Relaxed structures from a DFT study of these cases:
- a Ge dangling bond (backed by two O and one Ge) with added F near the interface of GeO2 on Ge(001) (model 2)
- a Ge dangling bond (backed by two O and one Ge) near the interface of GeO2 on Ge(001) (model 2)

They can include metastable forms and reference structures, such as a clean host or a free molecule. Learned potentials proposed many of the starting structures, and made any amorphous part.

A periodic cell (FGe124H4O64, charge -1), relaxed in r2SCAN:
193
Lattice="11.3532 0 0 0 11.3532 0 -0.3471 0.6245 28.2975" pbc="T T T"
O 11.109 2.525 0.052
Ge 4.569 4.324 0.089
O 6.181 8.174 0.083
Ge 7.631 1.675 0.174
O 0.651 8.386 0.154
O 3.967 9.779 0.308
O 9.862 10.171 0.855
O 9.54 4.52 1.002
Ge 5.199 8.963 1.321
Ge 2.904 5.697 1.416
Ge 5.854 2.834 1.541
Ge 11.066 9.019 1.53
Ge 8.393 5.723 1.643
Ge 8.705 11.341 1.609
Ge 2.241 0.761 1.745
Ge 0.372 2.446 1.729
Ge 1.365 4.412 2.834
Ge 4.124 7.28 2.831
Ge 9.807 7.318 2.845
Ge 6.907 10.147 2.793
Ge 4.188 1.644 2.948
Ge 1.289 10.226 2.992
Ge 9.915 1.506 3.099
Ge 6.967 4.385 3.071
Ge 11.256 5.856 4.234
Ge 5.581 0.177 4.327
Ge 2.714 8.687 4.285
Ge 8.316 8.686 4.261
Ge 8.457 2.99 4.409
Ge 2.8 3.113 4.361
Ge 5.543 5.911 4.354
Ge 11.253 0.131 4.551
Ge 1.28 7.277 5.719
Ge 4.162 10.09 5.722
Ge 1.386 1.636 5.778
Ge 6.979 1.597 5.784
Ge 9.89 4.445 5.757
Ge 4.159 4.497 5.816
Ge 6.996 7.285 5.774
Ge 9.747 10.045 5.791
Ge 2.772 0.181 7.143
Ge 8.386 0.163 7.192
Ge -0.052 3.033 7.203
Ge 5.561 3.027 7.201
Ge 2.705 5.894 7.186
Ge 8.436 5.852 7.164
Ge 5.569 8.7 7.192
Ge 11.22 8.67 7.184
Ge 4.13 1.585 8.636
Ge 9.827 1.596 8.588
Ge 7.003 4.448 8.586
Ge 1.322 4.47 8.644
Ge 9.832 7.247 8.617
Ge 4.152 7.27 8.614
Ge 1.32 10.146 8.579
Ge 6.992 10.119 8.633
Ge 8.424 3.037 9.994
Ge 5.585 5.85 10.035
Ge 2.723 8.697 9.981
Ge 8.394 8.656 10.022
Ge -0.119 11.538 10.024
F 2.708 11.569 9.972
Ge 5.599 11.563 10.029
Ge 2.745 3.056 10.054
Ge -0.118 5.846 10.062
Ge 7.001 1.653 11.43
Ge 1.346 7.282 11.416
Ge 4.127 10.144 11.383
Ge 9.819 10.081 11.413
Ge 1.335 1.597 11.464
Ge 4.169 4.45 11.495
Ge 9.82 4.406 11.469
Ge 6.971 7.276 11.487
Ge -0.078 8.673 12.832
Ge 5.498 8.724 12.831
Ge 8.372 11.51 12.767
Ge -0.098 3.021 12.9
Ge 5.595 3.034 12.942
Ge 8.396 5.823 12.877
Ge 2.758 5.911 12.878
Ge 2.794 11.537 12.88
Ge 9.767 1.523 14.191
Ge 9.899 7.202 14.249
Ge 1.386 10.066 14.235
Ge 6.926 10.162 14.198
Ge 1.319 4.525 14.28
Ge 4.214 1.544 14.363
Ge 6.988 4.478 14.416
Ge 4.13 7.341 14.357
Ge 8.268 8.567 15.416
Ge -0.058 11.504 15.513
Ge 8.387 2.908 15.644
Ge 2.789 3.099 15.576
Ge -0.106 5.86 15.825
Ge 5.845 6.289 15.785
Ge 2.684 8.695 15.824
Ge 5.629 11.452 15.849
O 7.105 7.466 16.174
H 3.613 3.948 16.553
Ge 1.192 1.774 16.784
O 8.856 9.346 16.881
Ge 10.101 3.993 16.96
Ge 7.056 1.6 17.19
Ge 1.064 7.475 17.308
Ge 4.051 10.118 17.28
Ge 10.395 10.095 17.267
O 0.041 2.915 17.547
O 5.243 6.189 17.472
O 0.043 8.79 17.937
O 5.926 2.724 18.054
Ge 2.595 0.555 18.36
O 9.211 4.248 18.477
O 4.567 8.923 18.532
O 9.993 11.238 18.543
O 1.687 6.627 18.756
Ge 5.298 7.351 18.795
Ge 8.358 0.456 18.917
O 7.319 10.371 18.976
O 3.334 2.015 19.112
Ge 4.992 2.381 19.491
O 1.604 11.014 19.516
O 6.803 7.718 19.634
O 4.406 6.398 19.988
Ge 9.879 4.216 20.082
O 5.605 0.883 20.167
H 8.492 1.157 20.266
O 10.794 5.702 20.284
Ge 1.187 5.896 20.269
Ge 7.289 9.259 20.301
O 10.876 2.82 20.451
O 1.901 4.29 20.537
O 5.171 3.623 20.689
O 8.861 9.063 21.015
O 8.481 3.972 21.087
Ge 5.045 5.287 21.172
Ge 1.105 11.268 21.161
Ge 0.978 3.05 21.397
O 10.751 11.066 21.398
O 1.72 1.496 21.623
O 6.348 9.981 21.619
O 1.588 6.887 21.654
O 6.553 5.839 21.849
Ge 5.714 11.595 21.782
O 1.823 9.957 22.042
Ge 9.745 9.935 22.256
Ge 7.898 4.902 22.432
O 4.009 8.294 22.354
O 3.897 5.379 22.486
O 4.206 11.321 22.608
O 6.514 1.48 22.694
Ge 3.005 6.862 22.674
O 9.241 5.897 22.921
Ge 3.345 9.838 22.852
O 0.526 3.636 22.979
O 10.411 8.599 23.154
O 8.771 10.953 23.3
O 7.434 3.914 23.783
Ge 9.366 7.37 23.838
O 7.717 7.968 23.991
Ge 6.716 2.382 24.169
O 0.594 11.067 24.213
O 2.636 6.957 24.385
H 1.3 10.418 24.375
Ge 0.912 3.285 24.643
O 2.991 9.748 24.585
O 2.554 2.692 24.75
Ge 8.457 11.229 24.997
O 5.322 2.8 25.119
O 7.851 1.511 25.167
O 10.245 7.09 25.302
O 5.118 8.126 25.343
O -0.144 2.128 25.424
O 0.708 4.82 25.412
Ge 3.366 8.209 25.379
Ge 6.825 8.495 25.408
O 7.136 10.217 25.568
Ge 0.104 11.77 25.728
Ge 3.805 2.735 25.962
O 9.843 11.134 26.066
Ge 10.774 5.694 26.185
O 9.366 4.7 26.511
O 7.535 7.559 26.7
O 2.537 8.149 26.894
O 3.84 1.289 26.957
O 3.501 4.131 26.977
O 1.266 11.351 26.968
H 6.613 1.823 27.197
O 5.341 6.093 27.628
O 0.156 6.359 27.612
Ge 2.667 11.787 27.976
Ge 9.158 3.871 28.052
Ge 1.314 7.607 28.071
Ge 6.602 7.223 28.15

A periodic cell (FGe124H4O64, charge +1), relaxed in r2SCAN:
193
Lattice="11.3532 0 0 0 11.3532 0 -0.3471 0.6245 28.2975" pbc="T T T"
O 11.097 2.53 0.037
Ge 7.615 1.689 0.135
Ge 4.555 4.332 0.073
O 6.16 8.172 0.085
O 0.634 8.405 0.141
O 3.921 9.784 0.317
O 9.835 10.186 0.854
O 9.516 4.497 1.008
Ge 5.17 8.975 1.298
Ge 2.894 5.731 1.381
Ge 5.847 2.842 1.522
Ge 11.047 9.034 1.506
Ge 8.381 5.728 1.609
Ge 8.679 11.366 1.583
Ge 2.228 0.783 1.719
Ge 0.357 2.473 1.708
Ge 6.857 10.175 2.748
Ge 1.354 4.454 2.791
Ge 4.108 7.296 2.823
Ge 9.79 7.325 2.813
Ge 4.175 1.661 2.928
Ge 6.95 4.403 3.049
Ge 1.27 10.25 2.964
Ge 9.894 1.534 3.07
Ge 11.25 5.881 4.216
Ge 8.246 8.685 4.173
Ge 5.55 0.185 4.322
Ge 2.797 3.166 4.306
Ge 5.527 5.922 4.339
Ge 2.695 8.715 4.263
Ge 8.439 3.012 4.387
Ge 11.233 0.157 4.517
Ge 1.363 1.716 5.705
Ge 9.876 4.471 5.727
Ge 1.278 7.311 5.71
Ge 4.133 10.092 5.734
Ge 9.626 10.092 5.666
Ge 6.96 1.611 5.761
Ge 4.126 4.533 5.806
Ge 6.981 7.3 5.751
Ge 11.047 8.68 7.028
Ge 2.768 0.294 7.083
Ge 8.437 5.869 7.143
Ge 8.361 0.182 7.179
Ge -0.064 3.065 7.171
Ge 5.562 3.059 7.168
Ge 2.691 5.92 7.217
Ge 5.571 8.708 7.193
Ge 0.952 10.448 8.194
Ge 4.16 1.627 8.609
Ge 9.85 1.599 8.562
Ge 1.329 4.447 8.64
Ge 7.068 4.4 8.575
Ge 4.311 7.143 8.624
Ge 9.83 7.26 8.621
Ge 6.992 10.117 8.624
F 2.045 9.058 8.908
Ge 8.46 3.003 10.005
Ge 8.394 8.657 10.024
Ge 5.6 11.572 10.009
Ge 2.759 3.03 10.058
Ge 5.688 5.744 10.073
Ge -0.092 5.843 10.05
Ge -0.114 11.566 10.072
Ge 3.101 8.355 10.333
Ge 7.014 1.636 11.442
Ge 9.843 10.043 11.424
Ge 1.358 1.611 11.499
Ge 4.201 4.395 11.522
Ge 9.841 4.407 11.472
Ge 1.347 7.189 11.524
Ge 7.008 7.256 11.505
Ge 4.219 10.177 11.465
Ge 8.398 11.487 12.77
Ge -0.084 3.017 12.925
Ge 2.795 5.831 12.947
Ge 8.421 5.807 12.91
Ge -0.054 8.659 12.868
Ge 5.56 8.704 12.89
Ge 2.797 11.53 12.907
Ge 5.627 3.004 12.975
Ge 9.789 1.498 14.203
Ge 6.98 10.154 14.243
Ge 1.355 4.467 14.344
Ge 9.938 7.169 14.274
Ge 1.406 10.045 14.261
Ge 4.253 1.516 14.39
Ge 7.013 4.456 14.444
Ge 4.149 7.322 14.383
Ge 8.311 8.535 15.442
Ge -0.04 11.484 15.532
Ge 2.818 3.038 15.629
Ge 8.412 2.882 15.661
Ge 5.871 6.269 15.808
Ge 2.708 8.68 15.849
Ge -0.077 5.831 15.856
Ge 5.663 11.431 15.886
O 7.151 7.423 16.174
H 3.657 3.909 16.571
Ge 1.209 1.732 16.835
O 8.88 9.309 16.909
Ge 10.119 3.968 16.983
Ge 7.078 1.597 17.232
Ge 1.086 7.459 17.335
Ge 4.069 10.108 17.308
Ge 10.409 10.078 17.29
O 5.242 6.191 17.473
O 0.068 2.901 17.558
O 0.075 8.786 17.946
O 5.928 2.728 18.045
Ge 2.615 0.53 18.41
O 9.208 4.224 18.476
O 4.575 8.908 18.542
O 10.013 11.255 18.529
O 1.706 6.61 18.765
Ge 5.304 7.335 18.819
Ge 8.377 0.444 18.958
O 7.348 10.355 18.979
O 3.36 2.001 19.118
Ge 5.014 2.386 19.504
O 6.815 7.708 19.635
O 1.646 10.968 19.554
O 4.404 6.382 19.993
Ge 9.864 4.225 20.093
O 5.66 0.894 20.156
O 10.786 5.711 20.25
H 8.527 1.141 20.304
Ge 1.18 5.885 20.282
Ge 7.296 9.247 20.313
O 10.852 2.824 20.459
O 1.884 4.278 20.54
O 5.18 3.626 20.699
O 8.868 9.056 21.021
O 8.451 4 21.075
Ge 5.037 5.285 21.198
Ge 1.101 11.255 21.187
Ge 0.958 3.042 21.404
O 10.742 11.064 21.378
O 1.711 1.493 21.609
O 6.347 9.977 21.616
O 1.571 6.885 21.658
Ge 5.716 11.594 21.774
O 6.536 5.853 21.878
O 1.79 9.942 22.084
O 3.999 8.289 22.345
Ge 9.745 9.942 22.26
Ge 7.891 4.916 22.442
O 3.872 5.375 22.493
O 4.171 11.325 22.527
O 6.491 1.473 22.711
Ge 2.989 6.865 22.679
Ge 3.341 9.837 22.84
O 9.245 5.903 22.918
O 0.501 3.628 22.984
O 10.417 8.614 23.163
O 8.766 10.969 23.291
O 7.438 3.914 23.784
Ge 9.369 7.38 23.831
O 7.716 7.973 23.975
Ge 6.708 2.389 24.174
O 0.59 11.106 24.201
O 2.619 6.979 24.387
H 1.287 10.446 24.354
Ge 0.9 3.291 24.646
O 3.026 9.775 24.581
O 2.544 2.697 24.745
Ge 8.446 11.238 24.988
O 5.323 2.82 25.136
O 7.841 1.518 25.175
O 10.24 7.108 25.303
O -0.153 2.147 25.448
O 0.708 4.832 25.41
O 5.119 8.109 25.359
Ge 3.37 8.228 25.367
Ge 6.822 8.504 25.386
O 7.122 10.225 25.552
Ge 0.086 11.784 25.722
Ge 3.795 2.743 25.952
O 9.832 11.136 26.059
Ge 10.772 5.71 26.172
O 9.357 4.724 26.501
O 7.535 7.58 26.69
O 2.533 8.182 26.884
O 3.832 1.296 26.953
O 3.475 4.128 26.985
O 1.242 11.352 26.969
H 6.577 1.816 27.18
O 5.343 6.084 27.616
O 0.149 6.372 27.609
Ge 2.648 11.796 27.949
Ge 9.148 3.878 28.023
Ge 1.301 7.633 28.036
Ge 6.59 7.231 28.12

A periodic cell (FGe124H4O64, charge +1), relaxed in r2SCAN:
193
Lattice="11.3532 0 0 0 11.3532 0 -0.3471 0.6245 28.2975" pbc="T T T"
O 11.129 2.486 0.037
Ge 7.655 1.646 0.135
Ge 4.586 4.299 0.068
O 6.208 8.136 0.082
O 0.719 8.402 0.151
O 3.982 9.763 0.309
O 9.886 10.154 0.851
O 9.552 4.451 1.015
Ge 5.219 8.938 1.296
Ge 2.923 5.68 1.382
Ge 5.88 2.802 1.508
Ge 11.099 9.004 1.503
Ge 8.417 5.691 1.596
Ge 8.728 11.329 1.586
Ge 2.259 0.731 1.711
Ge 0.392 2.42 1.708
Ge 1.397 4.386 2.803
Ge 4.137 7.259 2.807
Ge 9.851 7.283 2.785
Ge 6.93 10.124 2.762
Ge 4.213 1.605 2.907
Ge 6.987 4.361 3.034
Ge 1.302 10.216 2.98
Ge 9.937 1.487 3.087
Ge 11.283 5.829 4.196
Ge 8.379 8.666 4.187
Ge 5.598 0.147 4.302
Ge 2.824 3.063 4.319
Ge 5.566 5.887 4.314
Ge 2.733 8.676 4.258
Ge 8.473 2.974 4.384
Ge 11.277 0.118 4.546
Ge 9.92 4.424 5.722
Ge 7.082 7.25 5.679
Ge 1.298 7.267 5.683
Ge 4.175 10.067 5.71
Ge 1.412 1.619 5.777
Ge 7.004 1.56 5.755
Ge 4.174 4.455 5.763
Ge 9.751 10.036 5.766
Ge 2.675 5.823 7.136
Ge 8.475 5.826 7.127
Ge 5.687 8.691 7.075
Ge 2.809 0.178 7.165
Ge -0.036 3.021 7.185
Ge 5.599 3.011 7.157
Ge 11.197 8.624 7.151
Ge 8.393 11.494 7.199
Ge 4.523 6.919 8.273
Ge 1.25 10.163 8.494
Ge 4.171 1.619 8.607
Ge 9.865 1.575 8.581
Ge 7.108 4.352 8.555
Ge 9.821 7.234 8.621
Ge 6.979 10.102 8.641
Ge 1.321 4.438 8.662
F 3.797 8.023 9.636
Ge 5.566 0.223 10.03
Ge 8.475 2.982 10.016
Ge 5.711 5.705 10.025
Ge 8.399 8.663 10.026
Ge 2.748 3.015 10.06
Ge -0.122 5.852 10.063
Ge -0.094 11.545 10.051
Ge 2.372 9.088 10.337
Ge 6.978 1.667 11.447
Ge 9.81 10.09 11.435
Ge 1.309 1.639 11.513
Ge 4.162 4.439 11.488
Ge 9.801 4.434 11.483
Ge 1.231 7.301 11.517
Ge 6.943 7.294 11.464
Ge 4.102 10.312 11.534
Ge 5.443 8.734 12.83
Ge 8.356 11.526 12.773
Ge -0.129 3.054 12.928
Ge 2.758 5.936 12.871
Ge 8.363 5.857 12.896
Ge 11.191 8.7 12.934
Ge 2.765 0.319 13.006
Ge 5.589 3.066 12.974
Ge 9.754 1.528 14.212
Ge 6.888 10.177 14.178
Ge 1.325 4.545 14.288
Ge 9.843 7.204 14.321
Ge 1.366 10.097 14.266
Ge 6.985 4.505 14.45
Ge 4.097 7.361 14.38
Ge 4.231 1.634 14.465
Ge 8.212 8.598 15.433
Ge -0.054 11.547 15.547
Ge 8.378 2.915 15.665
Ge 2.79 3.179 15.654
Ge -0.115 5.86 15.839
Ge 5.826 6.317 15.814
Ge 2.659 8.724 15.853
Ge 5.635 11.463 15.878
O 7.041 7.532 16.223
H 3.563 4.074 16.628
Ge 1.199 1.809 16.826
O 8.786 9.506 16.82
Ge 10.094 3.998 16.982
Ge 7.06 1.609 17.234
Ge 1.028 7.493 17.323
Ge 4.043 10.137 17.307
Ge 10.36 10.139 17.276
O 5.191 6.205 17.475
O 0.032 2.931 17.581
O -0.061 8.77 17.907
O 5.894 2.729 18.04
Ge 2.594 0.571 18.394
O 9.181 4.264 18.471
O 4.547 8.933 18.54
O 9.983 11.28 18.553
O 1.656 6.659 18.761
Ge 5.274 7.358 18.816
Ge 8.347 0.464 18.974
O 7.327 10.37 18.999
O 3.333 2.028 19.134
Ge 4.993 2.399 19.509
O 1.587 11.013 19.512
O 6.787 7.721 19.635
O 4.381 6.402 19.995
Ge 9.83 4.254 20.09
O 5.625 0.901 20.164
H 8.486 1.169 20.317
O 10.75 5.74 20.252
Ge 1.144 5.914 20.272
Ge 7.277 9.254 20.325
O 10.81 2.854 20.483
O 1.847 4.302 20.513
O 5.178 3.644 20.694
O 8.401 4.029 21.049
O 8.847 9.048 21.031
Ge 5.016 5.301 21.195
Ge 1.08 11.274 21.163
Ge 0.936 3.067 21.397
O 10.726 11.062 21.375
O 1.681 1.512 21.597
O 6.327 9.983 21.627
O 1.543 6.903 21.655
Ge 5.702 11.603 21.782
O 6.502 5.868 21.908
O 1.8 9.963 22.04
O 3.981 8.294 22.341
Ge 9.741 9.933 22.259
Ge 7.866 4.925 22.438
O 3.834 5.375 22.476
O 4.172 11.336 22.565
O 6.5 1.481 22.703
Ge 2.965 6.871 22.669
Ge 3.331 9.845 22.837
O 9.234 5.899 22.9
O 0.529 3.659 22.989
O 10.426 8.602 23.149
O 8.768 10.956 23.299
O 7.449 3.911 23.785
Ge 9.377 7.369 23.818
O 7.73 7.979 23.966
Ge 6.723 2.385 24.172
O 0.58 11.077 24.188
H 1.271 10.41 24.343
O 2.614 6.972 24.383
Ge 0.924 3.284 24.644
O 3.003 9.76 24.576
O 2.563 2.674 24.742
Ge 8.459 11.228 24.996
O 5.342 2.813 25.142
O 7.854 1.51 25.172
O 10.258 7.08 25.281
O 5.128 8.113 25.339
O -0.135 2.131 25.428
O 0.74 4.81 25.442
Ge 3.378 8.216 25.357
Ge 6.834 8.495 25.38
O 7.141 10.213 25.572
Ge 0.103 11.77 25.712
Ge 3.812 2.72 25.95
O 9.846 11.136 26.068
Ge 10.789 5.695 26.17
O 9.382 4.701 26.507
O 7.551 7.545 26.664
O 2.578 8.144 26.893
O 1.275 11.334 26.944
O 3.859 1.273 26.95
O 3.487 4.101 26.987
H 6.622 1.756 27.184
O 5.368 6.053 27.605
O 0.142 6.381 27.608
Ge 2.68 11.757 27.938
Ge 9.184 3.84 28.022
Ge 1.337 7.6 28.038
Ge 6.625 7.19 28.104

A periodic cell (FGe124H4O64, net moment 1 μB), relaxed in r2SCAN:
193
Lattice="11.3532 0 0 0 11.3532 0 -0.3471 0.6245 28.2975" pbc="T T T"
O 11.113 2.509 0.033
Ge 4.57 4.317 0.075
O 6.187 8.16 0.078
O 0.664 8.39 0.143
Ge 7.635 1.667 0.153
O 3.954 9.761 0.293
O 9.859 10.164 0.85
O 9.541 4.49 0.997
Ge 5.192 8.954 1.298
Ge 2.905 5.693 1.399
Ge 5.859 2.825 1.523
Ge 11.068 9.012 1.511
Ge 8.399 5.709 1.613
Ge 8.706 11.34 1.596
Ge 2.243 0.748 1.722
Ge 0.377 2.437 1.707
Ge 1.37 4.401 2.815
Ge 4.124 7.272 2.82
Ge 9.81 7.306 2.815
Ge 6.887 10.15 2.758
Ge 4.19 1.634 2.925
Ge 6.972 4.379 3.05
Ge 1.288 10.22 2.977
Ge 9.924 1.503 3.087
Ge 11.255 5.842 4.208
Ge 8.282 8.67 4.192
Ge 5.575 0.171 4.316
Ge 2.796 3.088 4.338
Ge 5.54 5.894 4.334
Ge 2.712 8.682 4.272
Ge 8.457 2.985 4.392
Ge 11.258 0.122 4.54
Ge 9.889 4.439 5.737
Ge 1.284 7.256 5.696
Ge 7 7.277 5.742
Ge 4.157 10.087 5.719
Ge 9.675 10.054 5.709
Ge 1.39 1.626 5.782
Ge 6.987 1.585 5.775
Ge 4.147 4.476 5.787
Ge 8.421 5.835 7.139
Ge 11.102 8.625 7.055
Ge 8.396 0.166 7.193
Ge -0.052 3.03 7.183
Ge 5.565 3.021 7.171
Ge 2.716 5.877 7.177
Ge 5.588 8.706 7.157
Ge 2.76 11.507 7.167
Ge 1.151 10.108 8.403
Ge 4.15 1.594 8.609
Ge 9.864 1.596 8.595
Ge 1.326 4.446 8.633
Ge 7.005 4.433 8.585
Ge 9.821 7.218 8.605
Ge 4.215 7.253 8.578
Ge 6.998 10.111 8.621
Ge 2.308 8.327 9.565
Ge 5.674 0.287 10.005
Ge 2.753 3.021 10.05
Ge 8.444 3.037 9.982
Ge 5.591 5.826 10.038
Ge 8.411 8.658 10.01
Ge -0.073 11.518 10.016
Ge 11.215 5.799 10.054
F 3.022 9.855 10.639
Ge 7.042 1.703 11.444
Ge 1.283 7.217 11.439
Ge 9.84 10.08 11.406
Ge 1.356 1.591 11.486
Ge 4.18 4.421 11.498
Ge 9.813 4.391 11.463
Ge 6.995 7.261 11.464
Ge 4.446 10.474 11.721
Ge -0.068 8.687 12.838
Ge 8.385 11.51 12.753
Ge -0.103 3.004 12.893
Ge 8.415 5.829 12.881
Ge 2.757 5.883 12.865
Ge 5.523 8.656 12.867
Ge 2.831 0.337 13.04
Ge 5.622 3.058 12.971
Ge 9.782 1.501 14.199
Ge 1.423 10.069 14.234
Ge 6.93 10.179 14.197
Ge 1.319 4.514 14.284
Ge 9.91 7.215 14.26
Ge 7.021 4.496 14.434
Ge 4.104 7.313 14.376
Ge 4.264 1.668 14.506
Ge 8.267 8.578 15.412
Ge -0.027 11.502 15.518
Ge 8.401 2.897 15.647
Ge 2.787 3.183 15.677
Ge -0.111 5.851 15.82
Ge 5.855 6.29 15.798
Ge 2.689 8.695 15.843
Ge 5.652 11.455 15.883
O 7.08 7.506 16.174
H 3.508 4.096 16.674
Ge 1.199 1.783 16.812
O 8.848 9.397 16.854
Ge 10.1 3.99 16.972
Ge 7.086 1.598 17.222
Ge 1.06 7.462 17.312
Ge 4.063 10.116 17.301
Ge 10.404 10.097 17.269
O 5.242 6.193 17.472
O 0.025 2.902 17.566
O 0.018 8.765 17.927
O 5.932 2.721 18.049
Ge 2.602 0.549 18.377
O 9.196 4.254 18.474
O 4.569 8.916 18.544
O 10.014 11.248 18.538
O 1.685 6.616 18.752
Ge 5.302 7.345 18.81
Ge 8.382 0.448 18.95
O 7.347 10.362 18.985
O 3.352 2.009 19.111
Ge 5.009 2.38 19.498
O 1.612 10.998 19.519
O 6.811 7.712 19.635
O 4.406 6.387 19.988
Ge 9.86 4.228 20.085
O 5.634 0.883 20.162
H 8.522 1.145 20.298
O 10.781 5.712 20.266
Ge 1.175 5.891 20.269
Ge 7.297 9.25 20.313
O 10.848 2.828 20.458
O 1.881 4.282 20.525
O 5.181 3.623 20.692
O 8.866 9.048 21.025
O 8.45 3.993 21.072
Ge 5.039 5.282 21.185
Ge 1.099 11.261 21.164
Ge 0.959 3.047 21.395
O 10.745 11.058 21.383
O 1.708 1.495 21.605
O 1.576 6.886 21.648
O 6.347 9.975 21.619
Ge 5.716 11.591 21.78
O 6.535 5.847 21.876
O 1.812 9.949 22.045
O 4.001 8.286 22.343
Ge 9.75 9.931 22.26
Ge 7.89 4.909 22.438
O 3.873 5.369 22.481
O 4.19 11.319 22.573
O 6.507 1.474 22.7
Ge 2.992 6.86 22.669
Ge 3.342 9.833 22.842
O 9.243 5.895 22.915
O 0.521 3.636 22.979
O 10.423 8.6 23.158
O 8.773 10.955 23.295
O 7.442 3.908 23.784
Ge 9.373 7.369 23.832
O 7.724 7.971 23.976
Ge 6.716 2.38 24.171
O 0.588 11.075 24.195
O 2.627 6.96 24.38
H 1.287 10.417 24.354
Ge 0.913 3.282 24.64
O 3.001 9.751 24.577
O 2.555 2.684 24.742
Ge 8.454 11.226 24.992
O 5.327 2.806 25.126
O 7.85 1.508 25.169
O 10.25 7.089 25.298
O 5.12 8.115 25.335
O -0.145 2.128 25.423
O 0.718 4.817 25.413
Ge 3.37 8.209 25.367
Ge 6.827 8.493 25.39
O 7.132 10.214 25.56
Ge 0.099 11.769 25.715
Ge 3.804 2.728 25.954
O 9.842 11.129 26.061
Ge 10.78 5.693 26.176
O 9.37 4.7 26.498
O 7.538 7.554 26.681
O 3.842 1.28 26.947
O 2.546 8.146 26.887
O 3.489 4.117 26.979
O 1.262 11.34 26.952
H 6.609 1.793 27.191
O 5.343 6.081 27.61
O 0.153 6.359 27.609
Ge 9.164 3.857 28.028
Ge 2.665 11.773 27.951
Ge 6.604 7.211 28.125
Ge 1.317 7.605 28.053
